Relaxed structures: P21/m PbTi3O7(001) on P21/c LaTaO4(011)

3 cells of PbTi3O7(001) on 1 of LaTaO4(011), with [110] along [100]; the film is strained by +0.8% and −5.0% in the plane and +2.0% along its normal. The learned potential PET-MAD placed the film on the substrate, for up to three pairs of terminations. DFT then relaxed up to 6 Å on each side of the interface, with the rest of the substrate held and the rest of the film rigid, and the same atoms of each slab alone.

The interface (20 La, 164 O, 12 Pb, 20 Ta and 36 Ti atoms), relaxed in r2SCAN+rVV10:
252
Lattice="7.6174 0 0 1.5451 9.4532 0 0 0 60.48" pbc="T T F"
O 2.591 9.056 7.906
O 7.243 8.972 8.434
Ta 8.908 9.394 9.114
La 4.987 9.182 9.214
O 3.904 1.981 9.295
O 6.924 1.786 9.689
O 1.857 5.354 9.82
O 5.715 4.217 10.089
O 1.584 0.616 10.252
La 1.681 2.915 10.285
Ta 5.257 2.49 10.532
O 8.925 8.074 10.523
Ta 8.614 6.218 11.186
O 4.947 0.419 11.295
O 4.596 7.979 11.43
O 3.667 3.297 11.546
La 4.599 5.597 11.578
O 6.84 6.832 11.795
O 8.165 4.476 11.956
La 2.682 9.131 12.349
O 2.317 6.578 12.439
O 1.303 2.045 12.549
O 6.038 2.716 12.487
Ta 6.162 8.567 12.636
Ta 7.658 3.193 13.424
O 3.339 0.183 13.589
O 7.765 9.007 13.645
La 3.632 2.592 13.843
O 4.129 4.985 13.774
O 6.987 4.804 14.43
O 5.706 7.235 14.379
O 1.684 3.715 14.526
O 2.457 8.549 14.675
O 7.319 1.867 14.845
La 1.75 6.114 14.761
Ta 5.312 5.454 15.204
Ta 6.941 0.005 15.51
O 4.934 3.592 15.868
O 3.724 6.363 16.039
La 4.431 8.798 15.953
O 2.951 1.744 16.187
O 5.266 0.655 16.284
O 8.092 7.677 16.335
La 0.977 2.884 16.817
O 0.515 0.452 16.945
O 1.287 5.244 17.035
O 6.038 5.936 17.045
Ta 4.539 2.259 17.309
Ta 7.714 6.472 17.902
O 6.215 2.795 18.165
O 3.348 3.486 18.176
O 4.121 8.278 18.266
La 3.658 5.847 18.394
O 4.161 1.053 18.876
O 6.987 8.075 18.927
O 1.684 6.986 19.024
O 0.912 2.368 19.172
O 7.319 5.138 19.343
La 1.75 9.386 19.258
Ta 5.312 8.726 19.701
Ta 6.941 3.276 20.007
O 4.934 6.864 20.365
O 2.179 0.181 20.536
La 2.886 2.616 20.45
O 2.951 5.016 20.684
O 6.546 1.495 20.832
O 5.266 3.926 20.781
La 8.595 6.155 21.314
O 8.132 3.723 21.442
O 8.905 8.515 21.532
O 6.038 9.207 21.543
Ta 4.539 5.53 21.806
Ta 6.169 0.29 22.399
O 6.215 6.066 22.662
O 3.348 6.758 22.673
O 2.576 2.097 22.763
La 3.658 9.118 22.891
O 5.442 1.894 23.424
O 4.161 4.325 23.373
O 0.139 0.805 23.521
O 8.529 5.639 23.669
La 7.822 3.204 23.755
O 7.319 8.41 23.84
Ta 3.767 2.544 24.198
Ta 6.941 6.548 24.504
O 3.389 0.682 24.862
La 2.886 5.888 24.947
O 2.179 3.452 25.033
O 2.951 8.287 25.182
O 6.546 4.767 25.329
O 5.266 7.198 25.278
La 8.638 9.41 25.924
O 7.385 2.345 26.019
O 4.482 3.043 26.045
O 8.105 7.012 25.967
Ta 4.548 8.797 26.313
Ta 6.158 3.457 26.963
O 1.796 0.504 27.182
O 6.243 9.264 27.197
La 2.046 2.868 27.274
O 2.417 5.55 27.317
O 5.464 5.187 27.934
O 4.099 7.558 27.879
O 7.723 4.082 28.084
La 7.699 6.474 28.183
O 5.885 2.091 28.274
O 8.645 8.737 28.303
Ta 3.753 5.74 28.586
O 3.364 3.853 28.98
Ta 5.368 0.127 29.106
O 1.542 1.985 29.389
O 6.478 7.862 29.58
La 3.094 9.122 29.704
O 3.794 0.912 29.914
O 3.028 6.487 30.211
La 7.253 3.078 30.297
O 6.685 0.666 30.519
Ta 2.93 2.761 30.616
O 4.86 3.398 30.785
O 1.72 4.058 31.009
O 1.319 1.481 31.823
O 4.605 7.832 31.898
O 6.687 4.697 32.026
O 2.089 8.399 32.126
Ti 3.056 6.717 32.167
Ti 6.992 0.358 32.363
O 3.45 2.611 32.638
Ti 5.106 3.723 32.557
O 6.259 2.156 32.839
O 7.013 8.997 32.813
O 4.06 5.253 32.886
O 1.439 6.075 32.892
Ti 5.491 8.231 33.404
Ti 1.96 1.925 33.471
Ti 7.673 5.214 33.492
O 2.764 0.246 34.004
O 0.777 3.415 33.969
O 6.3 6.56 34
O 0.245 0.826 34.207
O 3.693 7.261 34.279
O 5.727 4.046 34.476
Ti 6.637 2.38 34.787
Ti 4.541 5.583 34.867
Ti 2.621 8.685 34.936
O 2.523 2.274 35.432
O 8.721 7.956 35.446
O 5.241 1.568 35.482
O 3.115 4.842 35.54
O 8.03 5.395 35.478
O 5.993 8.541 35.474
Ti 3.609 0.729 35.85
Ti 1.512 3.852 35.868
Ti 7.096 7.037 35.864
O 7.509 2.799 36.477
O 5.403 6.046 36.515
O 3.39 9.163 36.521
O 3.796 0.918 37.663
O 1.772 4.069 37.663
O 7.365 7.22 37.663
Pb 6.301 0.155 37.926
Pb 4.277 3.307 37.926
Pb 2.252 6.458 37.926
Ti 2.201 0.009 38.464
Ti 7.794 3.16 38.464
Ti 5.77 6.311 38.464
O 1.384 1.682 38.774
O 6.977 4.833 38.774
O 4.953 7.984 38.774
O 6.269 2.281 39.004
O 4.244 5.432 39.004
O 2.22 8.583 39.004
O 3.56 2.928 40.127
O 1.536 6.079 40.127
O 7.129 9.23 40.127
O 2.855 0.371 40.356
O 0.831 3.522 40.356
O 6.424 6.673 40.356
Ti 2.037 2.043 40.665
Ti 7.63 5.194 40.665
Ti 5.606 8.345 40.665
Pb 5.558 1.894 41.205
Pb 3.534 5.045 41.205
Pb 1.51 8.196 41.205
O 0.44 1.136 41.468
O 6.034 4.287 41.468
O 4.01 7.438 41.468
O 2.374 2.287 42.638
O 7.968 5.438 42.638
O 5.944 8.589 42.638
Ti 0.702 1.317 43.27
Ti 6.295 4.469 43.27
Ti 4.271 7.62 43.27
O 6.682 0.379 43.588
O 4.658 3.53 43.588
O 2.634 6.681 43.588
O 7.369 2.909 43.709
O 5.345 6.06 43.709
O 3.321 9.211 43.709
Ti 3.272 2.731 44.285
Ti 1.248 5.882 44.285
Ti 6.841 9.033 44.285
O 4.055 1.038 44.776
O 2.031 4.19 44.776
O 7.624 7.341 44.776
O 1.478 1.744 45.185
O 7.071 4.896 45.185
O 5.047 8.047 45.185
Ti 2.264 0.054 45.674
Ti 7.857 3.205 45.674
Ti 5.833 6.356 45.674
O 3.759 3.025 46.25
O 1.735 6.176 46.25
O 7.328 9.327 46.25
O 6.466 2.41 46.371
O 4.442 5.561 46.371
O 2.418 8.712 46.371
Ti 4.836 1.464 46.688
Ti 2.812 4.615 46.688
Ti 8.405 7.766 46.688
O 3.133 0.489 47.324
O 1.108 3.641 47.324
O 6.702 6.792 47.324
O 5.062 1.659 48.478
O 3.038 4.809 48.478
O 8.631 7.961 48.478
Pb 7.527 0.845 49.127
Pb 5.503 3.996 49.127
Pb 3.479 7.147 49.127
Ti 3.442 0.758 49.224
Ti 1.418 3.909 49.224
Ti 7.011 7.06 49.224
O 2.609 2.435 49.514
O 8.202 5.586 49.514
O 6.178 8.737 49.514
O 7.556 3.06 50.035
O 5.532 6.211 50.035
O 3.508 9.362 50.035
O 4.154 1.196 51.004
O 2.13 4.347 51.004
O 7.724 7.498 51.004
O 6.86 0.613 51.448
Ti 3.246 2.841 51.361
O 4.836 3.764 51.448
Ti 1.222 5.992 51.361
O 2.812 6.915 51.448
Ti 6.815 9.143 51.361
Pb 7.449 2.83 52.353
Pb 5.425 5.981 52.353
Pb 3.401 9.132 52.353
O 2.127 2.18 52.592
O 7.72 5.331 52.592
O 5.696 8.482 52.592

The slab of P21/c LaTaO4(011) alone (20 La, 80 O and 20 Ta atoms), relaxed in r2SCAN+rVV10:
120
Lattice="7.6174 0 0 1.5451 9.4532 0 0 0 38.4" pbc="T T F"
O 2.591 9.056 7.263
O 7.243 8.972 7.79
Ta 8.908 9.394 8.471
La 4.987 9.182 8.571
O 3.904 1.981 8.652
O 6.924 1.786 9.046
O 1.857 5.354 9.177
O 5.715 4.217 9.446
O 1.584 0.616 9.609
La 1.681 2.915 9.642
Ta 5.257 2.49 9.889
O 8.925 8.074 9.88
Ta 8.614 6.218 10.543
O 4.947 0.419 10.651
O 4.596 7.979 10.787
O 3.667 3.297 10.903
La 4.599 5.597 10.935
O 6.84 6.832 11.151
O 8.165 4.476 11.313
La 2.682 9.131 11.706
O 6.038 2.716 11.844
O 2.317 6.578 11.796
O 1.303 2.045 11.906
Ta 6.162 8.567 11.993
Ta 7.658 3.193 12.781
O 3.339 0.183 12.946
O 7.765 9.007 13.002
O 4.129 4.985 13.131
La 3.632 2.592 13.2
O 5.706 7.235 13.736
O 6.987 4.804 13.787
O 1.684 3.715 13.883
O 2.457 8.549 14.032
La 1.75 6.114 14.118
O 7.319 1.867 14.202
Ta 5.312 5.454 14.561
Ta 6.941 0.005 14.867
O 4.934 3.592 15.225
La 4.431 8.798 15.31
O 3.724 6.363 15.395
O 2.951 1.744 15.544
O 5.266 0.655 15.64
O 8.092 7.677 15.692
La 0.977 2.884 16.174
O 0.515 0.452 16.302
O 1.287 5.244 16.392
O 6.038 5.936 16.402
Ta 4.539 2.259 16.666
Ta 7.714 6.472 17.259
O 6.215 2.795 17.522
O 3.348 3.486 17.533
O 4.121 8.278 17.622
La 3.658 5.847 17.75
O 4.161 1.053 18.233
O 6.987 8.075 18.284
O 1.684 6.986 18.38
O 0.912 2.368 18.529
La 1.75 9.386 18.615
O 7.319 5.138 18.699
Ta 5.312 8.726 19.058
Ta 6.941 3.276 19.364
O 4.934 6.864 19.722
La 2.886 2.616 19.807
O 2.179 0.181 19.893
O 2.951 5.016 20.041
O 5.266 3.926 20.137
O 6.546 1.495 20.189
La 8.595 6.155 20.671
O 8.132 3.723 20.799
O 8.905 8.515 20.889
O 6.038 9.207 20.899
Ta 4.539 5.53 21.163
Ta 6.169 0.29 21.756
O 6.215 6.066 22.019
O 3.348 6.758 22.03
O 2.576 2.097 22.119
La 3.658 9.118 22.248
O 4.161 4.325 22.73
O 5.442 1.894 22.781
O 0.139 0.805 22.877
O 8.529 5.639 23.026
La 7.822 3.204 23.112
O 7.319 8.41 23.196
Ta 3.767 2.544 23.555
Ta 6.941 6.548 23.861
O 3.389 0.682 24.219
La 2.886 5.888 24.304
O 2.179 3.452 24.39
O 2.951 8.287 24.538
O 5.266 7.198 24.635
O 6.546 4.767 24.686
La 8.614 9.413 25.207
O 8.121 7.015 25.3
O 4.483 3.006 25.428
O 7.371 2.366 25.48
Ta 4.585 8.806 25.64
Ta 6.093 3.443 26.43
O 1.788 0.512 26.515
O 2.347 5.416 26.618
O 6.208 9.273 26.585
La 1.961 2.876 26.702
O 4.092 7.529 27.123
O 5.416 5.164 27.295
La 7.668 6.409 27.498
O 8.585 8.719 27.509
O 7.669 4.02 27.645
O 5.761 2.114 27.756
Ta 3.632 5.789 27.895
Ta 5.457 0.064 28.525
O 3.333 3.939 28.566
O 1.55 1.938 28.816
La 2.944 9.075 28.774
O 6.557 7.785 28.982
O 2.694 6.665 29.217
O 3.791 0.754 29.385
O 6.822 0.556 29.772
La 7.285 2.826 29.868
Ta 3.316 2.602 29.953
O 5.001 3.013 30.618
O 1.986 2.961 31.138

The strained slab of P21/m PbTi3O7(001) alone (84 O, 12 Pb and 36 Ti atoms), relaxed in r2SCAN+rVV10:
132
Lattice="7.6174 0 0 1.5451 9.4532 0 0 0 34.56" pbc="T T F"
O 0.815 1.298 6.965
O 6.408 4.449 6.965
O 4.384 7.6 6.964
O 3.35 2.653 7.42
O 1.326 5.804 7.42
O 6.919 8.955 7.421
Ti 7.043 0.444 7.722
Ti 5.019 3.595 7.722
Ti 2.996 6.746 7.721
O 5.96 1.985 8.08
O 3.936 5.137 8.08
O 1.912 8.287 8.08
Ti 1.992 1.956 8.286
Ti 7.586 5.107 8.286
Ti 5.561 8.258 8.286
O 2.745 0.243 8.908
O 0.721 3.394 8.908
O 6.314 6.545 8.908
O 7.734 0.887 9.472
O 5.709 4.038 9.472
O 3.688 7.191 9.471
Ti 6.591 2.388 9.94
Ti 4.567 5.539 9.94
Ti 2.543 8.69 9.94
O 2.514 2.285 10.297
O 8.106 5.435 10.297
O 6.083 8.587 10.297
O 5.196 1.658 10.688
O 3.171 4.811 10.687
O 8.766 7.96 10.688
Ti 3.55 0.72 10.824
Ti 1.526 3.871 10.824
Ti 7.119 7.022 10.824
O 7.508 2.884 11.503
O 5.484 6.035 11.503
O 3.46 9.186 11.503
O 3.788 0.914 12.657
O 1.764 4.066 12.657
O 7.357 7.216 12.657
Pb 6.293 0.151 12.92
Pb 4.269 3.303 12.92
Pb 2.245 6.454 12.92
Ti 2.193 0.005 13.458
Ti 7.786 3.156 13.458
Ti 5.762 6.307 13.458
O 1.376 1.678 13.768
O 6.969 4.829 13.768
O 4.945 7.98 13.768
O 6.261 2.277 13.998
O 4.237 5.428 13.998
O 2.212 8.579 13.998
O 3.552 2.924 15.122
O 1.528 6.075 15.122
O 7.121 9.226 15.122
O 2.847 0.367 15.35
O 0.823 3.518 15.35
O 6.416 6.669 15.35
Ti 2.029 2.039 15.66
Ti 7.622 5.19 15.66
Ti 5.598 8.341 15.66
Pb 5.55 1.89 16.199
Pb 3.526 5.041 16.199
Pb 1.502 8.192 16.199
O 0.433 1.132 16.463
O 6.026 4.283 16.463
O 4.002 7.434 16.463
O 2.367 2.283 17.633
O 7.96 5.434 17.633
O 5.936 8.585 17.633
Ti 0.694 1.314 18.265
Ti 6.288 4.465 18.265
Ti 4.263 7.616 18.265
O 6.674 0.375 18.582
O 4.65 3.526 18.582
O 2.626 6.677 18.582
O 7.361 2.905 18.703
O 5.337 6.056 18.703
O 3.313 9.207 18.703
Ti 3.264 2.727 19.279
Ti 1.24 5.878 19.279
Ti 6.833 9.029 19.279
O 4.047 1.035 19.77
O 2.023 4.186 19.77
O 7.616 7.337 19.77
O 1.47 1.741 20.18
O 7.063 4.892 20.18
O 5.039 8.043 20.18
Ti 2.256 0.05 20.669
Ti 7.85 3.201 20.669
Ti 5.825 6.352 20.669
O 3.751 3.021 21.244
O 1.727 6.172 21.244
O 7.32 9.323 21.244
O 6.458 2.406 21.366
O 4.434 5.557 21.366
O 2.41 8.708 21.366
Ti 4.829 1.46 21.683
Ti 2.804 4.611 21.683
Ti 8.398 7.762 21.683
O 3.125 0.486 22.319
O 1.101 3.637 22.319
O 6.694 6.788 22.319
O 5.054 1.655 23.472
O 3.03 4.806 23.472
O 8.623 7.957 23.472
Pb 7.519 0.841 24.122
Pb 5.495 3.992 24.122
Pb 3.471 7.143 24.122
Ti 3.434 0.754 24.218
Ti 1.41 3.905 24.218
Ti 7.003 7.056 24.218
O 2.601 2.431 24.508
O 8.194 5.582 24.508
O 6.17 8.733 24.508
O 7.549 3.056 25.029
O 5.525 6.207 25.029
O 3.501 9.358 25.029
O 4.146 1.192 25.999
O 2.122 4.343 25.999
O 7.716 7.495 25.999
O 6.852 0.609 26.442
Ti 3.238 2.837 26.356
O 4.828 3.76 26.442
Ti 1.214 5.988 26.356
O 2.804 6.912 26.442
Ti 6.807 9.139 26.356
Pb 7.441 2.826 27.347
Pb 5.417 5.977 27.347
Pb 3.393 9.128 27.347
O 2.119 2.176 27.586
O 7.712 5.327 27.586
O 5.688 8.478 27.586

The interface (20 La, 164 O, 12 Pb, 20 Ta and 36 Ti atoms), relaxed in r2SCAN+rVV10:
252
Lattice="7.6174 0 0 1.5451 9.4532 0 0 0 60.48" pbc="T T F"
O 2.591 9.056 7.589
O 7.243 8.972 8.116
Ta 8.908 9.394 8.797
La 4.987 9.182 8.897
O 3.904 1.981 8.978
O 6.924 1.786 9.372
O 1.857 5.354 9.503
O 5.715 4.217 9.772
O 1.584 0.616 9.935
La 1.681 2.915 9.968
Ta 5.257 2.49 10.215
O 8.925 8.074 10.206
Ta 8.614 6.218 10.869
O 4.947 0.419 10.978
O 4.596 7.979 11.113
O 3.667 3.297 11.229
La 4.599 5.597 11.261
O 6.84 6.832 11.477
O 8.165 4.476 11.639
La 2.682 9.131 12.032
O 2.317 6.578 12.122
O 1.303 2.045 12.232
O 6.038 2.716 12.17
Ta 6.162 8.567 12.319
Ta 7.658 3.193 13.107
O 3.339 0.183 13.272
O 7.765 9.007 13.328
La 3.632 2.592 13.526
O 4.129 4.985 13.457
O 6.987 4.804 14.113
O 5.706 7.235 14.062
O 1.684 3.715 14.209
La 1.75 6.114 14.444
O 2.457 8.549 14.358
O 7.319 1.867 14.528
Ta 5.312 5.454 14.887
Ta 6.941 0.005 15.193
O 4.934 3.592 15.551
La 4.431 8.798 15.636
O 3.724 6.363 15.722
O 2.951 1.744 15.87
O 5.266 0.655 15.967
O 8.092 7.677 16.018
La 0.977 2.884 16.5
O 0.515 0.452 16.628
O 1.287 5.244 16.718
O 6.038 5.936 16.728
Ta 4.539 2.259 16.992
Ta 7.714 6.472 17.585
O 6.215 2.795 17.848
O 3.348 3.486 17.859
O 4.121 8.278 17.949
La 3.658 5.847 18.077
O 4.161 1.053 18.559
O 6.987 8.075 18.61
O 1.684 6.986 18.706
O 0.912 2.368 18.855
La 1.75 9.386 18.941
O 7.319 5.138 19.026
Ta 5.312 8.726 19.384
Ta 6.941 3.276 19.69
O 4.934 6.864 20.048
La 2.886 2.616 20.133
O 2.179 0.181 20.219
O 2.951 5.016 20.367
O 6.546 1.495 20.515
O 5.266 3.926 20.464
La 8.595 6.155 20.997
O 8.132 3.723 21.125
O 8.905 8.515 21.215
O 6.038 9.207 21.225
Ta 4.539 5.53 21.489
Ta 6.169 0.29 22.082
O 6.215 6.066 22.345
O 2.576 2.097 22.446
O 3.348 6.758 22.356
La 3.658 9.118 22.574
O 5.442 1.894 23.107
O 4.161 4.325 23.056
O 0.139 0.805 23.203
La 7.822 3.204 23.438
O 8.529 5.639 23.352
O 7.319 8.41 23.523
Ta 3.767 2.544 23.881
Ta 6.941 6.548 24.187
O 3.389 0.682 24.545
La 2.886 5.888 24.63
O 2.179 3.452 24.716
O 2.951 8.287 24.864
O 6.546 4.767 25.012
O 5.266 7.198 24.961
La 8.613 9.425 25.527
O 7.402 2.365 25.744
O 4.49 3.059 25.737
O 8.105 6.992 25.653
Ta 4.578 8.784 25.987
Ta 6.162 3.523 26.641
O 6.286 9.246 26.766
O 1.8 0.517 26.873
O 2.434 5.408 26.942
La 2.048 2.862 27.045
O 4.116 7.524 27.491
O 7.742 4.118 27.791
O 5.433 5.129 27.764
La 7.696 6.509 27.908
O 8.604 8.795 27.874
O 5.87 2.174 27.979
Ta 3.629 5.733 28.298
Ta 5.412 0.185 28.742
O 3.227 3.935 28.987
O 3.656 1.004 29.069
La 2.992 9.086 29.124
O 1.329 2.022 29.283
O 6.466 7.942 29.271
O 2.601 6.691 29.543
La 7.002 3.094 29.988
O 6.602 0.693 30.152
Ta 2.985 2.432 30.355
O 4.754 2.821 30.845
O 2.723 0.814 31.543
O 1.89 3.549 31.516
O 6.007 5.912 31.719
O 7.079 2.9 32.41
Pb 6.832 0.552 32.721
Pb 4.989 3.935 32.848
Pb 2.652 6.674 32.842
O 8.181 7.533 33.083
Ti 6.582 6.687 33.171
Ti 3.209 0.549 33.325
Ti 1.046 3.565 33.254
O 5.265 8.19 33.478
O 4.764 1.366 33.628
O 1.766 1.866 33.706
O 7.416 5.023 33.772
O 2.428 4.695 33.885
O 7.351 0.563 35.108
O 5.808 6.324 35.059
O 3.13 7.16 35.057
O 2.622 0.174 35.222
O 7.981 3.19 35.32
O 5.27 3.787 35.296
Ti 4.792 7.86 35.509
Ti 1.214 1.562 35.561
Ti 6.837 4.719 35.567
Pb 5.27 1.652 36.064
Pb 3.243 4.857 36.056
O 2.795 2.484 36.391
O 8.325 5.71 36.387
Pb 1.364 8.063 36.404
O 6.444 8.58 36.376
O 4.424 7.596 37.533
O 0.912 1.213 37.566
O 6.518 4.42 37.606
Ti 2.564 2.223 38.181
Ti 8.157 5.374 38.181
Ti 6.133 8.525 38.181
O 6.225 0.011 38.498
O 4.201 3.162 38.498
O 2.177 6.313 38.498
O 3.514 0.632 38.619
O 1.49 3.783 38.619
O 7.084 6.934 38.619
Ti 7.611 0.809 39.195
Ti 5.587 3.961 39.195
Ti 3.563 7.112 39.195
O 6.828 2.502 39.686
O 4.804 5.653 39.686
O 2.78 8.804 39.686
O 1.788 1.796 40.096
O 7.381 4.947 40.096
O 5.357 8.098 40.096
Ti 3.026 0.336 40.585
Ti 1.002 3.487 40.585
Ti 6.595 6.638 40.585
O 7.124 0.515 41.16
O 5.1 3.667 41.16
O 3.076 6.817 41.16
O 4.417 1.131 41.282
O 2.393 4.282 41.282
O 7.986 7.433 41.282
Ti 6.047 2.077 41.599
Ti 4.023 5.228 41.599
Ti 1.999 8.379 41.599
O 7.725 3.047 42.232
O 5.701 6.198 42.232
O 3.677 9.349 42.232
O 5.792 1.893 43.402
O 3.768 5.044 43.402
O 1.744 8.195 43.402
Pb 3.287 2.655 43.664
Pb 1.263 5.806 43.664
Pb 6.856 8.957 43.664
Ti 7.387 2.802 44.202
Ti 5.363 5.953 44.202
Ti 3.339 9.104 44.202
O 0.587 1.129 44.513
O 6.18 4.28 44.513
O 4.156 7.431 44.513
O 3.319 0.53 44.742
O 1.295 3.681 44.742
O 6.889 6.832 44.742
O 4.004 3.034 45.866
O 1.98 6.186 45.866
O 7.573 9.336 45.866
O 6.733 2.44 46.095
O 4.709 5.591 46.095
O 2.685 8.742 46.095
Ti 7.551 0.768 46.404
Ti 5.527 3.919 46.404
Ti 3.503 7.07 46.404
Pb 4.03 0.917 46.944
Pb 2.006 4.068 46.944
Pb 7.599 7.219 46.944
O 1.53 1.675 47.207
O 7.123 4.826 47.207
O 5.099 7.977 47.207
O 7.279 0.505 48.354
O 5.255 3.656 48.354
O 3.231 6.807 48.354
Ti 1.304 1.494 49.038
Ti 6.897 4.645 49.038
Ti 4.873 7.796 49.038
O 2.951 2.43 49.155
O 0.926 5.581 49.155
O 6.52 8.732 49.155
O 7.884 3.059 49.562
O 5.86 6.21 49.562
O 3.836 9.361 49.562
Ti 6.361 0.01 49.917
Ti 4.337 3.161 49.917
Ti 2.312 6.312 49.917
O 5.479 1.659 50.375
O 3.455 4.81 50.375
O 1.431 7.961 50.375
O 0.497 1.016 50.959
O 6.09 4.167 50.959
O 4.066 7.318 50.959
Ti 7.349 2.722 51.582
Ti 5.325 5.873 51.582
Ti 3.301 9.024 51.582
O 3.681 2.743 51.762
O 1.657 5.894 51.762
O 7.25 9.045 51.762
Ti 4.767 1.205 52.117
Ti 2.743 4.356 52.117
Ti 8.336 7.507 52.117
O 3.115 0.267 52.46
O 1.09 3.418 52.46
O 6.684 6.569 52.46
O 6.155 2.051 52.889
O 4.131 5.202 52.889
O 2.107 8.353 52.889

The strained slab of P21/m PbTi3O7(001) alone (84 O, 12 Pb and 36 Ti atoms), relaxed in r2SCAN+rVV10:
132
Lattice="7.6174 0 0 1.5451 9.4532 0 0 0 34.56" pbc="T T F"
O 7.49 3.195 6.963
O 5.617 5.987 6.957
O 3.36 9.167 7.045
Pb 5.178 3.683 7.128
Pb 7.176 0.454 7.326
Pb 2.821 6.811 7.334
O 8.183 7.655 7.633
O 4.567 1.358 8.111
Ti 6.635 6.767 8.13
Ti 2.993 0.427 8.214
Ti 0.988 3.645 8.25
O 2.634 4.503 8.21
O 1.794 1.917 8.533
O 5.486 8.241 8.567
O 7.634 5.239 8.709
O 5.357 3.787 9.499
O 7.34 0.534 9.678
O 3.157 7.103 9.651
O 5.8 6.277 10.027
O 2.515 0.13 10.089
O 7.934 3.182 10.073
Ti 1.193 1.537 10.344
Ti 4.775 7.814 10.332
Pb 5.207 1.583 10.38
Ti 6.779 4.713 10.36
Pb 3.319 4.779 10.432
O 2.758 2.489 11.121
O 8.36 5.684 11.141
Pb 1.379 8.018 11.071
O 6.46 8.602 11.128
O 0.892 1.215 12.283
O 6.484 4.413 12.282
O 4.416 7.609 12.282
Ti 2.571 2.233 12.917
Ti 8.164 5.384 12.917
Ti 6.14 8.535 12.917
O 6.233 0.021 13.234
O 4.209 3.172 13.234
O 2.185 6.323 13.234
O 3.522 0.641 13.355
O 1.498 3.792 13.355
O 7.091 6.944 13.355
Ti 7.619 0.819 13.931
Ti 5.595 3.97 13.931
Ti 3.571 7.121 13.931
O 6.836 2.512 14.422
O 4.811 5.663 14.422
O 2.787 8.814 14.422
O 1.796 1.806 14.831
O 7.389 4.957 14.831
O 5.365 8.108 14.831
Ti 3.033 0.346 15.32
Ti 1.009 3.497 15.32
Ti 6.602 6.648 15.32
O 7.132 0.525 15.896
O 5.107 3.676 15.896
O 3.083 6.827 15.896
O 4.424 1.14 16.017
O 2.4 4.291 16.017
O 7.994 7.442 16.017
Ti 6.054 2.087 16.334
Ti 4.03 5.238 16.334
Ti 2.006 8.389 16.334
O 7.732 3.057 16.968
O 5.708 6.208 16.968
O 3.684 9.359 16.968
O 5.8 1.902 18.137
O 3.775 5.053 18.137
O 1.751 8.204 18.137
Pb 3.295 2.665 18.4
Pb 1.27 5.816 18.4
Pb 6.864 8.967 18.4
Ti 7.394 2.812 18.938
Ti 5.37 5.963 18.938
Ti 3.346 9.114 18.938
O 0.594 1.139 19.249
O 6.188 4.29 19.249
O 4.163 7.441 19.249
O 3.327 0.54 19.478
O 1.303 3.691 19.478
O 6.896 6.842 19.478
O 4.011 3.044 20.602
O 1.987 6.195 20.602
O 7.58 9.346 20.602
O 6.741 2.45 20.83
O 4.716 5.601 20.83
O 2.692 8.752 20.83
Ti 7.559 0.778 21.14
Ti 5.535 3.929 21.14
Ti 3.511 7.08 21.14
Pb 4.037 0.927 21.679
Pb 2.013 4.078 21.679
Pb 7.606 7.229 21.679
O 1.537 1.684 21.943
O 7.131 4.835 21.943
O 5.107 7.987 21.943
O 7.286 0.514 23.089
O 5.262 3.666 23.089
O 3.238 6.817 23.089
Ti 1.311 1.504 23.774
Ti 6.904 4.655 23.774
Ti 4.88 7.806 23.774
O 2.958 2.44 23.891
O 0.934 5.591 23.891
O 6.527 8.742 23.891
O 7.891 3.069 24.297
O 5.867 6.22 24.297
O 3.843 9.371 24.297
Ti 6.368 0.02 24.652
Ti 4.344 3.171 24.652
Ti 2.32 6.322 24.652
O 5.486 1.669 25.111
O 3.462 4.82 25.111
O 1.438 7.971 25.111
O 0.505 1.026 25.695
O 6.098 4.177 25.695
O 4.074 7.328 25.695
Ti 7.356 2.732 26.317
Ti 5.332 5.883 26.317
Ti 3.308 9.034 26.317
O 3.688 2.753 26.498
O 1.664 5.904 26.498
O 7.258 9.055 26.498
Ti 4.774 1.215 26.853
Ti 2.75 4.366 26.853
Ti 8.343 7.517 26.853
O 3.122 0.277 27.195
O 1.098 3.428 27.195
O 6.691 6.579 27.195
O 6.162 2.061 27.624
O 4.138 5.212 27.624
O 2.114 8.363 27.624
